Relaxed structures from a DFT study of Mg at the Σ3 (112)[1-10] symmetric tilt grain boundary in fcc Al

They can include metastable forms and reference structures, such as a clean host or a free molecule. Learned potentials proposed many of the starting structures, and made any amorphous part.

A periodic cell (Al127Mg), relaxed in r2SCAN with the first 16 atoms held:
128
Lattice="5.6493 6.9189 0 -5.6493 6.9189 0 0 0 26.7754" pbc="T T T"
Al -3.531 4.851 0.653
Al -0.706 4.851 0.653
Al 2.118 4.851 0.653
Al -0.706 11.77 0.653
Al -2.118 2.657 1.684
Al 0.706 2.657 1.684
Al -2.118 9.576 1.684
Al 0.706 9.576 1.684
Al -4.943 6.509 25.64
Al -2.118 6.509 25.64
Al 0.706 6.509 25.64
Al 3.531 6.509 25.64
Al -0.706 1.928 26.274
Al -3.531 8.847 26.274
Al -0.706 8.847 26.274
Al 2.118 8.847 26.274
Al -3.532 7.242 2.212
Al -0.708 7.242 2.208
Al 2.115 7.241 2.208
Al 4.941 7.241 2.215
Al -2.123 4.984 3.143
Al 0.702 4.984 3.144
Al 3.527 4.983 3.145
Al 0.702 11.905 3.144
Al -0.709 2.657 4.045
Al 2.115 2.656 4.043
Al -0.71 9.576 4.043
Al 2.117 9.576 4.043
Al -4.952 7.264 4.755
Al -2.127 7.265 4.753
Al 0.698 7.263 4.753
Al 3.524 7.263 4.754
Al -3.543 4.969 5.595
Al -0.719 4.968 5.595
Al 2.107 4.968 5.596
Al -0.719 11.888 5.595
Al -2.135 2.643 6.445
Al 0.69 2.643 6.443
Al -2.136 9.564 6.446
Al 0.688 9.564 6.442
Al -3.553 7.258 7.237
Al -0.726 7.257 7.24
Al 2.099 7.254 7.238
Al 4.922 7.255 7.238
Al -2.145 4.947 8.038
Al 0.681 4.948 8.04
Al 3.505 4.948 8.042
Al 0.68 11.868 8.039
Al -0.728 2.638 8.869
Al 2.089 2.639 8.873
Al -0.732 9.559 8.874
Al 2.086 9.557 8.87
Al -2.151 7.245 9.704
Al 3.497 7.244 9.717
Al -4.98 7.252 9.716
Al 0.678 7.253 9.715
Al -3.569 4.949 10.461
Al -0.739 4.949 10.461
Al 2.08 4.946 10.466
Al -0.739 11.864 10.466
Al 0.668 2.64 11.313
Al -2.151 2.651 11.258
Al -2.153 9.539 11.286
Al 0.679 9.558 11.311
Al -3.581 7.279 12.225
Al -0.737 7.278 12.225
Al 2.097 7.27 12.259
Al 4.882 7.268 12.259
Al -2.162 4.949 12.866
Al 0.666 4.947 12.873
Al 3.486 4.863 12.851
Al 0.66 11.867 12.873
Al 3.49 9.133 13.939
Al -2.16 8.913 14.029
Al 0.652 1.995 14.052
Al 0.679 8.915 14.052
Al 2.059 4.183 15.062
Al -0.743 4.261 15.077
Al -0.734 11.102 15.063
Al 2.068 11.181 15.077
Mg 3.489 6.628 15.284
Al -2.16 6.568 15.622
Al -4.948 6.557 15.66
Al 0.627 6.558 15.66
Al -0.756 1.925 16.528
Al -3.565 8.822 16.55
Al -0.754 8.82 16.549
Al 2.087 8.844 16.529
Al -2.159 4.23 17.445
Al 0.666 4.223 17.447
Al 0.662 11.143 17.447
Al -2.159 11.158 17.422
Al 2.091 6.543 18.131
Al 4.894 6.541 18.133
Al -3.565 6.539 18.171
Al -0.749 6.539 18.172
Al 0.669 1.91 18.995
Al -2.152 8.842 19
Al 0.679 8.829 18.997
Al 3.501 8.831 18.995
Al 2.091 4.235 19.845
Al -0.734 11.155 19.846
Al -0.735 4.232 19.853
Al 2.092 11.151 19.856
Al -4.97 6.54 20.635
Al 0.691 6.539 20.635
Al 3.51 6.538 20.641
Al -2.139 6.539 20.65
Al -0.727 1.925 21.441
Al -3.552 8.843 21.441
Al -0.726 8.846 21.438
Al 2.099 8.844 21.44
Al -2.128 4.231 22.284
Al 0.697 4.233 22.281
Al -2.128 11.151 22.281
Al 0.694 11.154 22.279
Al -3.541 6.54 23.118
Al -0.712 6.539 23.118
Al 2.11 6.541 23.115
Al 4.936 6.54 23.113
Al 0.7 1.919 23.868
Al -2.126 8.837 23.868
Al 0.699 8.838 23.867
Al 3.525 8.838 23.867
Al -0.704 4.227 24.706
Al 2.119 4.227 24.705
Al -0.707 11.146 24.703
Al 2.119 11.146 24.704

A periodic cell (Al127Mg), relaxed in r2SCAN with the first 16 atoms held:
128
Lattice="5.6493 6.9189 0 -5.6493 6.9189 0 0 0 26.7754" pbc="T T T"
Al -3.531 4.851 0.653
Al -0.706 4.851 0.653
Al 2.118 4.851 0.653
Al -0.706 11.77 0.653
Al -2.118 2.657 1.684
Al 0.706 2.657 1.684
Al -2.118 9.576 1.684
Al 0.706 9.576 1.684
Al -4.943 6.509 25.64
Al -2.118 6.509 25.64
Al 0.706 6.509 25.64
Al 3.531 6.509 25.64
Al -0.706 1.928 26.274
Al -3.531 8.847 26.274
Al -0.706 8.847 26.274
Al 2.118 8.847 26.274
Al -3.533 7.237 2.221
Al -0.709 7.235 2.216
Al 2.115 7.237 2.218
Al 4.94 7.237 2.217
Al -2.123 4.972 3.15
Al 0.701 4.974 3.148
Al 3.526 4.975 3.148
Al 0.703 11.893 3.148
Al -0.711 2.637 4.049
Al 2.115 2.637 4.049
Al -0.709 9.557 4.049
Al 2.115 9.556 4.049
Al -4.951 7.241 4.764
Al -2.127 7.241 4.766
Al 0.697 7.241 4.767
Al 3.52 7.242 4.764
Al -3.544 4.94 5.604
Al -0.72 4.941 5.606
Al 2.104 4.941 5.605
Al -0.721 11.859 5.601
Al 0.687 2.612 6.454
Al -2.137 9.53 6.453
Al 0.685 9.531 6.454
Al 3.51 9.531 6.452
Al 4.919 7.22 7.248
Al -3.554 7.219 7.254
Al -0.731 7.22 7.257
Al 2.094 7.22 7.255
Al 3.503 4.907 8.043
Al 0.675 11.827 8.044
Al -2.149 4.908 8.051
Al 0.676 4.91 8.05
Al -0.739 2.597 8.875
Al 2.092 2.596 8.88
Al -0.737 9.51 8.89
Al 2.084 9.515 8.88
Al -4.982 7.194 9.733
Al -2.158 7.202 9.748
Al 0.67 7.2 9.747
Al 3.496 7.194 9.732
Al -3.576 4.901 10.472
Al -0.744 4.896 10.484
Al 2.086 4.9 10.472
Al -0.743 11.815 10.474
Al 0.665 2.561 11.296
Al -2.161 9.509 11.318
Al 0.675 9.509 11.32
Al 3.496 9.483 11.293
Al -3.601 7.231 12.326
Al 2.109 7.234 12.324
Al 4.902 7.24 12.3
Mg -0.747 7.187 12.465
Al -2.202 4.79 12.861
Al 0.706 4.786 12.861
Al 3.502 4.888 12.879
Al 0.649 11.807 12.879
Al 0.652 2.094 14.045
Al 3.503 9.014 14.044
Al -2.186 9.081 14.066
Al 0.695 9.079 14.066
Al -0.746 4.312 15.095
Al 2.074 4.314 15.115
Al -0.748 11.235 15.116
Al 2.081 11.231 15.115
Al -2.156 6.658 15.526
Al 0.666 6.656 15.532
Al -4.98 6.634 15.597
Al 3.49 6.635 15.602
Al -0.745 1.963 16.538
Al -3.57 8.881 16.542
Al -0.744 8.886 16.542
Al 2.08 8.883 16.545
Al -2.151 4.272 17.454
Al 0.666 4.273 17.454
Al -2.155 11.191 17.464
Al 0.67 11.191 17.463
Al -3.558 6.582 18.133
Al -0.738 6.584 18.119
Al 2.081 6.582 18.135
Al 4.911 6.584 18.145
Al 0.678 1.948 18.992
Al -2.145 8.864 18.992
Al 0.677 8.866 18.993
Al 3.502 8.867 18.991
Al -0.731 4.265 19.853
Al 2.094 4.264 19.854
Al -0.729 11.183 19.858
Al 2.095 11.182 19.855
Al -4.958 6.566 20.636
Al -2.135 6.566 20.632
Al 0.687 6.568 20.632
Al 3.511 6.567 20.636
Al -0.725 1.949 21.439
Al -3.55 8.867 21.442
Al -0.725 8.867 21.44
Al 2.101 8.866 21.44
Al -2.127 4.252 22.284
Al 0.696 4.253 22.283
Al -2.128 11.171 22.284
Al 0.698 11.171 22.283
Al -3.538 6.554 23.114
Al -0.715 6.554 23.114
Al 2.11 6.555 23.114
Al 4.935 6.555 23.114
Al 0.699 1.932 23.867
Al -2.125 8.851 23.867
Al 0.7 8.85 23.867
Al 3.526 8.851 23.867
Al -0.705 4.232 24.704
Al 2.119 4.233 24.704
Al -0.707 11.152 24.704
Al 2.118 11.152 24.706

A periodic cell (Al127Mg), relaxed in r2SCAN with the first 16 atoms held:
128
Lattice="5.6493 6.9189 0 -5.6493 6.9189 0 0 0 26.7754" pbc="T T T"
Al -3.531 4.851 0.653
Al -0.706 4.851 0.653
Al 2.118 4.851 0.653
Al -0.706 11.77 0.653
Al -2.118 2.657 1.684
Al 0.706 2.657 1.684
Al -2.118 9.576 1.684
Al 0.706 9.576 1.684
Al -4.943 6.509 25.64
Al -2.118 6.509 25.64
Al 0.706 6.509 25.64
Al 3.531 6.509 25.64
Al -0.706 1.928 26.274
Al -3.531 8.847 26.274
Al -0.706 8.847 26.274
Al 2.118 8.847 26.274
Al -3.532 7.262 2.173
Al -0.71 7.261 2.173
Al 2.117 7.261 2.169
Al 4.941 7.261 2.17
Al -2.124 5.037 3.128
Al 0.701 5.037 3.13
Al 3.526 5.039 3.13
Al 0.702 11.957 3.128
Al -0.708 2.752 4.041
Al 2.113 2.754 4.044
Al -0.711 9.673 4.044
Al 2.112 9.672 4.041
Al -4.95 7.371 4.708
Al -2.128 7.371 4.708
Al 0.696 7.372 4.71
Al 3.521 7.37 4.705
Al -3.544 5.104 5.582
Al -0.717 5.105 5.584
Al 2.107 5.106 5.583
Al -0.719 12.025 5.582
Al -2.132 2.811 6.439
Al -2.132 9.731 6.447
Al 0.699 2.813 6.453
Al 0.686 9.73 6.453
Al -3.547 7.439 7.182
Al -0.725 7.44 7.182
Al 2.101 7.438 7.171
Al 4.927 7.439 7.173
Al 0.692 5.146 8.033
Al 3.513 5.15 8.031
Al -2.14 5.153 8.029
Al 0.683 12.065 8.032
Al -0.733 2.871 8.876
Al 2.108 2.879 8.913
Al -0.74 9.795 8.912
Al 2.1 9.788 8.876
Al -4.964 7.492 9.601
Al -2.144 7.505 9.629
Al 0.671 7.493 9.603
Al 3.505 7.5 9.603
Al -3.549 5.193 10.476
Al -0.743 5.19 10.476
Al 2.098 5.22 10.493
Al -0.738 12.137 10.492
Al 0.644 2.94 11.347
Al 0.713 9.858 11.344
Al -2.147 2.949 11.389
Mg -2.145 9.95 11.687
Al -3.574 7.504 12.024
Al -0.727 7.502 12.025
Al 2.069 7.581 11.996
Al 4.929 7.58 11.994
Al 0.688 5.298 12.947
Al -2.154 5.309 12.98
Al 0.654 12.217 12.951
Al 3.497 5.561 13.084
Al 0.673 1.701 14.103
Al 0.657 8.619 14.103
Al 3.491 8.578 14.113
Al -2.16 8.463 14.19
Al -0.741 3.971 14.916
Al 2.103 3.953 14.879
Al -0.778 10.87 14.881
Al 2.065 10.89 14.917
Al -4.996 6.293 15.698
Al 0.666 6.294 15.7
Al -2.163 6.254 15.756
Al 3.484 6.302 15.765
Al -0.747 1.692 16.561
Al -3.583 8.607 16.57
Al -0.738 8.608 16.572
Al 2.073 8.614 16.561
Al -2.16 4.004 17.38
Al 0.671 4.02 17.362
Al -2.161 10.927 17.365
Al 0.658 10.939 17.363
Al -3.575 6.34 18.182
Al -0.739 6.343 18.18
Al 2.075 6.341 18.181
Al 4.91 6.34 18.181
Al 0.674 1.745 19.003
Al -2.148 8.662 19
Al 0.68 8.668 19.001
Al 3.501 8.661 19.001
Al -0.732 4.078 19.816
Al 2.093 4.077 19.816
Al -0.734 10.995 19.816
Al 2.09 10.995 19.816
Al -4.963 6.402 20.647
Al -2.138 6.401 20.643
Al 0.688 6.403 20.648
Al 3.512 6.401 20.646
Al -0.724 1.809 21.444
Al -3.549 8.728 21.442
Al -0.724 8.728 21.442
Al 2.102 8.729 21.442
Al -2.125 4.138 22.269
Al 0.7 4.136 22.27
Al -2.126 11.055 22.27
Al 0.7 11.056 22.271
Al -3.534 6.465 23.114
Al -0.711 6.465 23.115
Al 2.115 6.465 23.115
Al 4.938 6.465 23.114
Al 0.703 1.859 23.868
Al -2.123 8.775 23.868
Al 0.704 8.777 23.868
Al 3.527 8.778 23.87
Al -0.703 4.196 24.701
Al 2.122 4.195 24.7
Al -0.702 11.114 24.701
Al 2.123 11.116 24.702

A periodic cell (Al127Mg), relaxed in r2SCAN with the first 16 atoms held:
128
Lattice="5.6493 6.9189 0 -5.6493 6.9189 0 0 0 26.7754" pbc="T T T"
Al -3.531 4.851 0.653
Al -0.706 4.851 0.653
Al 2.118 4.851 0.653
Al -0.706 11.77 0.653
Al -2.118 2.657 1.684
Al 0.706 2.657 1.684
Al -2.118 9.576 1.684
Al 0.706 9.576 1.684
Al -4.943 6.509 25.64
Al -2.118 6.509 25.64
Al 0.706 6.509 25.64
Al 3.531 6.509 25.64
Al -0.706 1.928 26.274
Al -3.531 8.847 26.274
Al -0.706 8.847 26.274
Al 2.118 8.847 26.274
Al -3.534 7.264 2.152
Al -0.71 7.263 2.151
Al 2.115 7.263 2.15
Al 4.94 7.264 2.153
Al -2.126 5.055 3.13
Al 0.7 5.055 3.127
Al 3.524 5.054 3.129
Al 0.701 11.973 3.13
Al -0.712 2.785 4.057
Al 2.114 2.785 4.058
Al -0.711 9.704 4.058
Al 2.111 9.704 4.057
Al -4.953 7.404 4.683
Al -2.128 7.404 4.683
Al 0.697 7.404 4.682
Al 3.521 7.403 4.682
Al -3.543 5.148 5.585
Al -0.718 5.148 5.585
Al 2.107 5.146 5.586
Al -0.718 12.067 5.587
Al -2.133 2.874 6.484
Al 0.698 2.874 6.484
Al -2.127 9.792 6.489
Al 0.692 9.792 6.488
Al -3.545 7.497 7.138
Al -0.72 7.496 7.138
Al 2.106 7.496 7.139
Al 4.93 7.499 7.138
Al -2.134 5.221 8.044
Al 0.696 5.219 8.044
Al 3.521 5.22 8.049
Al 0.69 12.14 8.049
Al -0.72 2.981 8.962
Al 2.112 2.979 8.979
Al -0.72 9.9 9.005
Al 2.097 9.898 8.98
Al -4.96 7.598 9.538
Al -2.133 7.591 9.538
Al 0.685 7.591 9.537
Al 3.513 7.598 9.538
Al -3.551 5.344 10.504
Al -0.724 5.342 10.502
Al 2.105 5.342 10.503
Al -0.723 12.267 10.512
Al -2.141 3.176 11.525
Al 0.689 3.176 11.521
Al -2.137 10.126 11.624
Al 0.685 10.125 11.63
Al -3.544 7.772 11.874
Al -0.728 7.768 11.883
Al 2.089 7.772 11.875
Al 4.921 7.775 11.877
Al -2.123 5.623 12.995
Al 0.669 5.621 12.995
Al 3.479 5.69 12.98
Al 0.716 12.608 12.982
Al 0.667 1.58 14.101
Al -2.178 8.399 14.119
Al 0.71 8.396 14.118
Al 3.514 8.498 14.101
Mg -0.736 10.799 14.627
Al 2.057 3.923 14.728
Al 2.117 10.842 14.723
Al -0.738 3.929 14.758
Al -4.978 6.243 15.72
Al -2.158 6.211 15.737
Al 0.665 6.21 15.737
Al 3.487 6.243 15.72
Al -0.738 1.657 16.533
Al -3.568 8.578 16.534
Al -0.738 8.564 16.532
Al 2.089 8.58 16.532
Al -2.15 3.961 17.311
Al 0.671 3.96 17.311
Al -2.153 10.887 17.3
Al 0.675 10.886 17.301
Al -3.566 6.302 18.164
Al -0.74 6.301 18.169
Al 2.088 6.302 18.163
Al 4.912 6.299 18.156
Al 0.683 1.709 18.981
Al -2.142 8.63 18.977
Al 0.686 8.632 18.978
Al 3.511 8.629 18.983
Al -0.727 4.042 19.786
Al 2.098 4.043 19.782
Al -0.726 10.962 19.78
Al 2.097 10.963 19.784
Al -4.957 6.371 20.626
Al -2.133 6.37 20.627
Al 0.693 6.372 20.625
Al 3.518 6.372 20.626
Al -0.718 1.783 21.426
Al -3.543 8.701 21.425
Al -0.718 8.703 21.423
Al 2.105 8.703 21.422
Al -2.12 11.034 22.25
Al 0.705 11.034 22.249
Al -2.121 4.114 22.25
Al 0.706 4.115 22.252
Al -3.531 6.448 23.098
Al -0.708 6.449 23.098
Al 2.119 6.449 23.099
Al 4.944 6.449 23.099
Al 0.708 1.845 23.861
Al -2.118 8.764 23.861
Al 0.705 8.764 23.859
Al 3.531 8.765 23.86
Al -0.7 4.19 24.692
Al 2.126 4.189 24.693
Al -0.7 11.108 24.694
Al 2.125 11.108 24.691

A periodic cell (Al127Mg), relaxed in r2SCAN with the first 16 atoms held:
128
Lattice="5.6493 6.9189 0 -5.6493 6.9189 0 0 0 26.7754" pbc="T T T"
Al -3.531 4.851 0.653
Al -0.706 4.851 0.653
Al 2.118 4.851 0.653
Al -0.706 11.77 0.653
Al -2.118 2.657 1.684
Al 0.706 2.657 1.684
Al -2.118 9.576 1.684
Al 0.706 9.576 1.684
Al -4.943 6.509 25.64
Al -2.118 6.509 25.64
Al 0.706 6.509 25.64
Al 3.531 6.509 25.64
Al -0.706 1.928 26.274
Al -3.531 8.847 26.274
Al -0.706 8.847 26.274
Al 2.118 8.847 26.274
Al -3.532 7.242 2.196
Al -0.709 7.243 2.194
Al 2.116 7.242 2.197
Al 4.94 7.241 2.2
Al -2.123 4.991 3.134
Al 0.701 4.99 3.135
Al 3.527 4.989 3.136
Al 0.704 11.907 3.136
Al -0.71 2.666 4.037
Al 2.115 2.666 4.037
Al -0.708 9.584 4.037
Al 2.115 9.586 4.037
Al -4.952 7.273 4.736
Al -2.126 7.274 4.737
Al 0.7 7.274 4.735
Al 3.523 7.274 4.738
Al -3.543 4.981 5.583
Al -0.72 4.982 5.582
Al 2.108 4.982 5.582
Al -0.717 11.9 5.584
Al -2.136 2.66 6.436
Al 0.686 2.66 6.431
Al -2.134 9.58 6.434
Al 0.693 9.581 6.432
Al -3.554 7.274 7.215
Al -0.724 7.274 7.216
Al 2.101 7.273 7.22
Al 4.922 7.274 7.219
Al -2.145 4.962 8.025
Al 0.679 4.966 8.024
Al 3.505 4.969 8.028
Al 0.683 11.888 8.027
Al 2.083 2.663 8.849
Al -0.734 2.658 8.866
Al -0.722 9.582 8.851
Al 2.095 9.578 8.868
Al -4.98 7.273 9.68
Al -2.151 7.26 9.656
Al 0.679 7.272 9.681
Al 3.498 7.273 9.693
Al -3.564 4.961 10.454
Al -0.745 4.96 10.453
Al 2.079 4.968 10.453
Al -0.738 11.889 10.452
Al -2.15 9.58 11.223
Al -2.151 2.669 11.31
Al 0.677 2.659 11.305
Al 0.673 9.579 11.303
Al -3.598 7.273 12.14
Al -0.719 7.273 12.141
Al 2.091 7.278 12.209
Al 4.891 7.279 12.21
Al 3.487 4.932 12.872
Al -2.16 4.99 12.885
Al 0.659 4.953 12.878
Al 0.667 11.869 12.877
Al 0.616 1.997 14.043
Mg -2.163 8.899 14.005
Al 0.71 8.916 14.041
Al 3.487 8.913 14.046
Al -0.759 4.213 15.067
Al 2.058 4.237 15.083
Al 2.082 11.132 15.067
Al -0.734 11.153 15.082
Al 3.489 6.549 15.642
Al -4.976 6.55 15.633
Al 0.652 6.551 15.638
Al -2.161 6.508 15.74
Al -0.752 1.89 16.553
Al -3.579 8.817 16.561
Al -0.741 8.815 16.563
Al 2.079 8.808 16.552
Al -2.159 11.13 17.447
Al -2.16 4.204 17.456
Al 0.659 4.214 17.454
Al 0.67 11.132 17.452
Al -3.576 6.527 18.193
Al -0.734 6.529 18.193
Al 2.083 6.526 18.173
Al 4.906 6.524 18.169
Al 0.673 1.904 19.01
Al -2.149 8.824 19.009
Al 0.678 8.824 19.011
Al 3.501 8.816 19.011
Al -0.734 4.222 19.859
Al 2.092 4.224 19.857
Al -0.734 11.142 19.856
Al 2.094 11.139 19.859
Al -4.966 6.528 20.66
Al -2.137 6.53 20.656
Al 0.69 6.531 20.654
Al 3.513 6.529 20.651
Al -0.725 1.917 21.453
Al -3.55 8.838 21.451
Al -0.725 8.839 21.45
Al 2.1 8.837 21.452
Al -2.128 4.228 22.289
Al 0.698 4.227 22.291
Al -2.127 11.148 22.289
Al 0.697 11.146 22.29
Al -3.538 6.534 23.125
Al -0.713 6.535 23.125
Al 2.113 6.535 23.125
Al 4.937 6.535 23.125
Al 0.702 1.915 23.874
Al -2.124 8.834 23.874
Al 0.701 8.835 23.873
Al 3.526 8.835 23.874
Al -0.705 4.224 24.711
Al 2.121 4.225 24.71
Al -0.706 11.143 24.709
Al 2.121 11.144 24.709

A periodic cell (Al127Mg), relaxed in r2SCAN with the first 16 atoms held:
128
Lattice="5.6493 6.9189 0 -5.6493 6.9189 0 0 0 26.7754" pbc="T T T"
Al -3.531 4.851 0.653
Al -0.706 4.851 0.653
Al 2.118 4.851 0.653
Al -0.706 11.77 0.653
Al -2.118 2.657 1.684
Al 0.706 2.657 1.684
Al -2.118 9.576 1.684
Al 0.706 9.576 1.684
Al -4.943 6.509 25.64
Al -2.118 6.509 25.64
Al 0.706 6.509 25.64
Al 3.531 6.509 25.64
Al -0.706 1.928 26.274
Al -3.531 8.847 26.274
Al -0.706 8.847 26.274
Al 2.118 8.847 26.274
Al -3.533 7.243 2.201
Al -0.709 7.242 2.201
Al 2.115 7.242 2.203
Al 4.941 7.242 2.201
Al -2.123 4.989 3.138
Al 0.7 4.989 3.138
Al 3.527 4.989 3.138
Al 0.702 11.909 3.138
Al -0.709 2.665 4.04
Al 2.116 2.665 4.04
Al -0.708 9.583 4.04
Al 2.116 9.582 4.041
Al -4.952 7.272 4.743
Al -2.126 7.272 4.741
Al 0.698 7.272 4.742
Al 3.523 7.272 4.743
Al -3.541 4.979 5.586
Al -0.718 4.98 5.587
Al 2.106 4.98 5.587
Al -0.717 11.899 5.587
Al -2.136 2.659 6.438
Al 0.689 2.658 6.438
Al -2.135 9.576 6.436
Al 0.691 9.577 6.437
Al -3.55 7.271 7.224
Al -0.725 7.271 7.225
Al 2.099 7.272 7.224
Al 4.924 7.272 7.227
Al -2.143 4.964 8.029
Al 0.68 4.964 8.029
Al 3.506 4.963 8.029
Al 0.683 11.883 8.029
Al -0.731 2.658 8.866
Al 2.092 2.657 8.861
Al -0.73 9.577 8.861
Al 2.095 9.579 8.862
Al -4.972 7.27 9.691
Al -2.149 7.27 9.691
Al 0.676 7.269 9.692
Al 3.502 7.269 9.693
Al -3.561 4.967 10.453
Al -0.74 4.964 10.458
Al 2.082 4.964 10.452
Al -0.739 11.886 10.451
Al -2.149 2.663 11.293
Al 0.676 2.661 11.291
Al -2.149 9.582 11.28
Al 0.676 9.582 11.282
Al -3.57 7.29 12.198
Al -0.744 7.289 12.19
Al 2.081 7.289 12.202
Al 4.905 7.29 12.197
Al -2.159 4.962 12.872
Al 0.661 4.962 12.872
Al 3.484 4.955 12.855
Al 0.669 11.877 12.855
Al 0.661 1.994 14.024
Al -2.173 8.933 13.989
Al 0.678 8.928 13.99
Al 3.495 8.915 14.023
Al -0.75 4.188 15.05
Al 2.082 4.197 15.05
Al 2.07 11.119 15.049
Al -0.75 11.164 15.031
Al -4.99 6.541 15.623
Al -2.177 6.512 15.582
Al 0.679 6.51 15.581
Al 3.493 6.541 15.622
Al -0.747 1.882 16.539
Al -3.605 8.8 16.529
Mg -0.747 8.797 16.505
Al 2.111 8.801 16.528
Al -2.159 4.204 17.428
Al 0.663 4.203 17.428
Al -2.166 11.145 17.438
Al 0.672 11.143 17.438
Al -3.565 6.526 18.157
Al -0.745 6.497 18.18
Al 2.073 6.528 18.156
Al 4.906 6.527 18.164
Al 0.671 1.899 19.001
Al -2.159 8.82 19.015
Al 0.684 8.818 19.015
Al 3.501 8.817 19.001
Al -0.734 11.139 19.849
Al -0.735 4.217 19.852
Al 2.086 4.224 19.853
Al 2.092 11.142 19.852
Al -4.964 6.527 20.646
Al 3.51 6.527 20.647
Al -2.142 6.526 20.653
Al 0.687 6.527 20.652
Al -0.727 1.914 21.448
Al -3.554 8.837 21.448
Al -0.726 8.836 21.449
Al 2.099 8.836 21.448
Al -2.127 4.222 22.282
Al 0.694 4.224 22.283
Al -2.129 11.145 22.284
Al 0.696 11.144 22.284
Al -3.54 6.533 23.122
Al -0.714 6.534 23.119
Al 2.111 6.534 23.117
Al 4.935 6.533 23.118
Al 0.7 1.913 23.873
Al -2.125 8.834 23.87
Al 0.701 8.834 23.87
Al 3.525 8.833 23.873
Al -0.707 4.225 24.705
Al 2.119 4.223 24.704
Al -0.705 11.144 24.705
Al 2.119 11.143 24.705

A slab (Al127Mg), relaxed in r2SCAN with the first 16 atoms held:
128
Lattice="5.6493 6.9189 0 -5.6493 6.9189 0 0 0 38.37" pbc="T T F"
Al -4.946 6.521 17.915
Al -2.121 6.521 17.915
Al 0.703 6.521 17.915
Al 3.528 6.521 17.915
Al -0.709 1.93 18.584
Al -3.533 8.849 18.584
Al -0.709 8.849 18.584
Al 2.116 8.849 18.584
Al -3.533 4.887 19.699
Al -0.709 4.887 19.699
Al 2.116 4.887 19.699
Al -0.709 11.806 19.699
Al -2.121 2.717 20.74
Al 0.703 2.718 20.74
Al -2.121 9.636 20.74
Al 0.703 9.636 20.74
Al 0.727 1.973 6.458
Al -2.097 8.892 6.459
Al 0.728 8.892 6.458
Al 3.551 8.893 6.457
Al -0.686 4.232 7.237
Al 2.139 4.232 7.237
Al -0.686 11.151 7.237
Al 2.138 11.152 7.237
Al -4.926 6.536 7.936
Al -2.101 6.536 7.937
Al 0.724 6.536 7.937
Al 3.549 6.537 7.937
Al -0.684 1.939 8.888
Al -3.508 8.857 8.888
Al -0.683 8.857 8.888
Al 2.141 8.858 8.888
Al -2.098 4.246 9.699
Al 0.726 4.246 9.699
Al -2.098 11.164 9.699
Al 0.726 11.165 9.699
Al -3.514 6.557 10.459
Al -0.689 6.557 10.46
Al 2.135 6.557 10.46
Al 4.96 6.557 10.459
Al 0.721 1.936 11.304
Al -2.104 8.855 11.304
Al 0.72 8.855 11.304
Al 3.545 8.855 11.305
Al -0.699 4.254 12.122
Al 2.125 4.253 12.122
Al -0.698 11.172 12.122
Al 2.126 11.173 12.121
Al -4.939 6.554 12.93
Al -2.113 6.554 12.931
Al 0.711 6.555 12.931
Al 3.536 6.554 12.931
Al -0.701 1.935 13.746
Al -3.526 8.855 13.746
Al -0.701 8.854 13.747
Al 2.124 8.853 13.747
Al -2.117 4.241 14.562
Al 0.708 4.241 14.563
Al -2.117 11.16 14.561
Al 0.709 11.159 14.562
Al -3.53 6.543 15.404
Al -0.707 6.543 15.406
Al 2.119 6.542 15.405
Al 4.944 6.542 15.404
Al 0.704 1.928 16.172
Al -2.12 8.847 16.171
Al 0.705 8.847 16.172
Al 3.529 8.846 16.171
Al -0.704 4.226 16.99
Al 2.121 4.227 16.99
Al -0.704 11.146 16.989
Al 2.121 11.146 16.991
Al -3.533 7.294 21.242
Al -0.706 7.294 21.242
Al 2.118 7.295 21.243
Al 4.941 7.294 21.243
Al -2.123 5.054 22.19
Al 0.702 5.056 22.188
Al 3.525 5.053 22.189
Al 0.7 11.973 22.188
Al -0.71 2.736 23.098
Al 2.116 2.736 23.099
Al -0.708 9.655 23.1
Al 2.116 9.655 23.097
Al -4.945 7.348 23.782
Al -2.119 7.348 23.779
Al 0.707 7.349 23.785
Al 3.53 7.349 23.782
Al -3.528 5.063 24.64
Al -0.703 5.062 24.641
Al 2.121 5.062 24.647
Al -0.703 11.981 24.646
Al -2.115 2.752 25.509
Al 0.706 2.755 25.509
Al -2.116 9.671 25.511
Al 0.714 9.674 25.508
Al -3.527 7.37 26.258
Al -0.695 7.371 26.26
Al 2.129 7.372 26.269
Al 4.947 7.372 26.266
Al -2.103 5.057 27.082
Al 0.726 5.063 27.1
Al 3.545 5.059 27.099
Al 0.715 11.983 27.1
Al 2.122 2.762 27.948
Al -0.68 9.678 27.947
Al -0.694 2.759 27.96
Al 2.134 9.676 27.96
Al -4.924 7.37 28.699
Al -2.098 7.364 28.684
Al 0.726 7.372 28.699
Al 3.549 7.363 28.718
Al -3.509 5.061 29.513
Al -0.685 5.061 29.513
Al 2.147 5.056 29.542
Al -0.69 11.978 29.541
Al -2.103 9.649 30.398
Al -2.102 2.754 30.472
Al 0.724 2.752 30.488
Al 0.72 9.671 30.493
Al -3.493 7.378 31.133
Al -0.7 7.379 31.135
Al 2.131 7.365 31.167
Al 4.975 7.367 31.168
Al -2.096 5.116 31.952
Al 0.655 5.123 31.958
Al 0.801 12.044 31.959
Mg 3.553 5.012 32.21
